Relaxed structures: Fm-3m ZrN(100) on I41/amd YSi2(001)

8 cells of ZrN(100) on 5 of YSi2(001), with [010] along [2-10]; the film is strained by −3.5% and −3.5% in the plane and +1.2% along its normal. The learned potential PET-MAD placed the film on the substrate, for up to three pairs of terminations. DFT then relaxed up to 6 Å on each side of the interface, with the rest of the substrate held and the rest of the film rigid, and the same atoms of each slab alone.

The interface (48 N, 40 Si, 20 Y and 48 Zr atoms), relaxed in r2SCAN+rVV10:
156
Lattice="3.9527 7.9054 0 -7.9054 3.9527 0 0 0 40.32" pbc="T T F"
Si -5.926 3.947 6.591
Si -1.973 3.947 6.591
Si -5.926 7.899 6.591
Si -1.973 7.9 6.591
Si 1.979 7.9 6.591
Y -3.948 1.973 7.687
Y 0.004 1.974 7.687
Y -3.948 5.926 7.687
Y 0.004 5.926 7.687
Y -3.948 9.879 7.687
Si -5.926 3.949 8.878
Si -1.973 3.949 8.878
Si -5.926 7.902 8.878
Si -1.973 7.902 8.878
Si 1.98 7.902 8.878
Si -1.973 1.973 10.127
Si -5.926 5.926 10.127
Si -1.973 5.926 10.127
Si 1.98 5.926 10.127
Si -1.973 9.879 10.127
Y -3.953 3.951 11.319
Y 0 3.952 11.319
Y -3.953 7.904 11.319
Y 0 7.904 11.319
Y 3.953 7.904 11.319
Si -1.976 1.976 12.436
Si -5.929 5.929 12.436
Si -1.976 5.929 12.436
Si 1.976 5.929 12.436
Si -1.976 9.882 12.436
Si -3.953 1.976 13.688
Si 0 1.976 13.688
Si -3.953 5.929 13.688
Si 0 5.929 13.688
Si -3.953 9.882 13.688
Y 1.975 7.906 14.848
Y -5.945 3.953 14.872
Y -1.989 3.952 14.856
Y -5.92 7.908 14.856
Y -1.965 7.905 14.873
Si -0.024 1.96 16.028
Si -3.956 5.929 16
Si 0.02 5.95 16.029
Si -3.869 9.864 16.046
Si -0.088 9.896 16.046
Si -4.051 3.969 17.239
Si -3.864 7.887 17.241
Si -0.002 3.955 17.252
Si -0.034 7.951 17.286
Si -3.928 11.813 17.276
Y -1.995 2.099 18.198
Y 1.991 5.81 18.201
Y -5.987 5.937 18.235
Y -1.928 5.918 18.232
Y -1.983 9.883 18.871
Si -3.904 4.157 19.505
Si -4.009 7.691 19.507
Si 0.481 7.887 19.525
Si 3.483 7.932 19.519
Si -0.005 3.957 19.88
Zr -0.95 1.928 21.677
Zr -2.04 4.895 21.683
Zr 0.934 5.986 21.68
Zr -5.882 6.972 21.691
Zr -4.967 3.972 21.948
Zr -2.953 7.896 21.949
Zr 0.007 8.915 21.933
N -1.984 9.886 21.945
Zr -3.974 10.858 21.934
N -0.009 3.957 22.09
N -6.898 4.996 22.14
N -1.023 6.872 22.141
N -2.918 2.939 22.154
N -3.96 5.933 22.158
N 1.969 7.91 22.173
N -5.001 8.929 22.153
N -0.991 1.977 24.275
N -4.947 3.952 24.28
Zr -0.008 3.958 24.322
N -1.988 4.943 24.272
Zr -6.929 4.978 24.349
Zr -3.96 5.934 24.344
N 0.975 5.938 24.274
N -5.933 6.925 24.268
Zr -0.992 6.89 24.349
N -2.974 7.916 24.281
Zr 1.969 7.911 24.345
N -0.015 8.896 24.282
Zr -1.984 9.887 24.34
N -3.953 10.877 24.283
Zr -2.94 2.972 24.35
Zr -4.981 8.896 24.351
Zr -0.996 1.981 26.691
N -2.972 2.97 26.691
Zr -4.949 3.958 26.691
N -0.008 3.958 26.691
N -6.925 4.946 26.691
Zr -1.984 4.946 26.691
N -3.961 5.934 26.691
Zr 0.98 5.934 26.691
Zr -5.937 6.922 26.691
N -0.996 6.922 26.691
Zr -2.972 7.911 26.691
N 1.969 7.911 26.691
N -4.949 8.899 26.691
Zr -0.008 8.899 26.691
N -1.984 9.887 26.691
Zr -3.961 10.875 26.691
N -0.996 1.981 29.009
Zr -2.972 2.97 29.009
N -4.949 3.958 29.009
Zr -0.008 3.958 29.009
Zr -6.925 4.946 29.009
N -1.984 4.946 29.009
Zr -3.961 5.934 29.009
N 0.98 5.934 29.009
N -5.937 6.922 29.009
Zr -0.996 6.922 29.009
N -2.972 7.911 29.009
Zr 1.969 7.911 29.009
Zr -4.949 8.899 29.009
N -0.008 8.899 29.009
Zr -1.984 9.887 29.009
N -3.961 10.875 29.009
Zr -0.998 1.98 31.307
N -2.973 2.969 31.343
Zr -4.951 3.956 31.307
N -0.008 3.957 31.343
N -6.925 4.945 31.343
Zr -1.986 4.944 31.307
N -3.961 5.933 31.343
Zr 0.978 5.933 31.307
Zr -5.939 6.921 31.307
N -0.996 6.921 31.343
Zr -2.974 7.909 31.307
N 1.968 7.909 31.343
N -4.949 8.898 31.343
Zr -0.01 8.897 31.307
N -1.984 9.886 31.343
Zr -3.962 10.873 31.307
Zr -2.972 2.97 33.524
Zr -0.008 3.958 33.524
Zr -6.925 4.947 33.524
Zr -3.961 5.935 33.524
Zr -0.996 6.923 33.524
Zr 1.969 7.911 33.524
Zr -4.949 8.899 33.524
Zr -1.984 9.887 33.524
N -0.995 1.983 33.761
N -4.947 3.959 33.761
N -1.983 4.948 33.761
N 0.982 5.936 33.761
N -5.936 6.924 33.761
N -2.971 7.912 33.761
N -0.007 8.9 33.761
N -3.959 10.877 33.761

The strained slab of Fm-3m ZrN(100) alone (48 N and 48 Zr atoms), relaxed in r2SCAN+rVV10:
96
Lattice="3.9527 7.9054 0 -7.9054 3.9527 0 0 0 25.6" pbc="T T F"
N -2.974 2.973 6.884
N -0.01 3.961 6.884
N -6.927 4.949 6.884
N -3.962 5.938 6.884
N -0.998 6.926 6.884
N 1.967 7.914 6.884
N -4.95 8.902 6.884
N -1.986 9.89 6.884
Zr -0.998 1.985 7.055
Zr -4.95 3.961 7.055
Zr -1.986 4.949 7.055
Zr 0.979 5.938 7.055
Zr -5.939 6.926 7.055
Zr -2.974 7.914 7.055
Zr -0.01 8.902 7.055
Zr -3.962 10.879 7.055
N -0.998 1.985 9.31
Zr -2.974 2.973 9.291
N -4.951 3.961 9.31
Zr -0.01 3.961 9.291
Zr -6.927 4.949 9.291
N -1.986 4.949 9.31
Zr -3.962 5.937 9.29
N 0.978 5.937 9.31
N -5.939 6.926 9.31
Zr -0.998 6.926 9.291
N -2.974 7.914 9.31
Zr 1.967 7.914 9.29
Zr -4.951 8.902 9.291
N -0.01 8.902 9.31
Zr -1.986 9.89 9.291
N -3.962 10.878 9.31
Zr -0.998 1.985 11.641
N -2.974 2.973 11.641
Zr -4.951 3.961 11.641
N -0.01 3.961 11.641
N -6.927 4.949 11.641
Zr -1.986 4.949 11.641
N -3.963 5.937 11.641
Zr 0.978 5.937 11.641
Zr -5.939 6.925 11.641
N -0.998 6.925 11.641
Zr -2.974 7.914 11.641
N 1.966 7.914 11.641
N -4.951 8.902 11.641
Zr -0.01 8.902 11.641
N -1.986 9.89 11.641
Zr -3.963 10.878 11.641
N -0.998 1.985 13.959
Zr -2.974 2.973 13.959
N -4.951 3.961 13.959
Zr -0.01 3.961 13.959
Zr -6.927 4.949 13.959
N -1.986 4.949 13.959
Zr -3.963 5.937 13.959
N 0.978 5.937 13.959
N -5.939 6.925 13.959
Zr -0.998 6.925 13.959
N -2.974 7.914 13.959
Zr 1.966 7.914 13.959
Zr -4.951 8.902 13.959
N -0.01 8.902 13.959
Zr -1.986 9.89 13.959
N -3.963 10.878 13.959
Zr -1 1.983 16.257
N -2.975 2.972 16.294
Zr -4.953 3.959 16.257
N -0.01 3.96 16.294
N -6.928 4.948 16.294
Zr -1.988 4.947 16.257
N -3.963 5.936 16.294
Zr 0.976 5.936 16.257
Zr -5.941 6.924 16.257
N -0.998 6.924 16.294
Zr -2.976 7.912 16.257
N 1.966 7.913 16.294
N -4.951 8.901 16.294
Zr -0.012 8.9 16.257
N -1.987 9.889 16.294
Zr -3.965 10.877 16.257
Zr -2.974 2.973 18.475
Zr -0.01 3.961 18.475
Zr -6.927 4.95 18.475
Zr -3.963 5.938 18.475
Zr -0.998 6.926 18.475
Zr 1.966 7.914 18.475
Zr -4.951 8.902 18.475
Zr -1.986 9.89 18.475
N -0.997 1.986 18.711
N -4.95 3.962 18.711
N -1.985 4.951 18.711
N 0.979 5.939 18.711
N -5.938 6.927 18.711
N -2.973 7.915 18.711
N -0.009 8.903 18.711
N -3.961 10.88 18.711
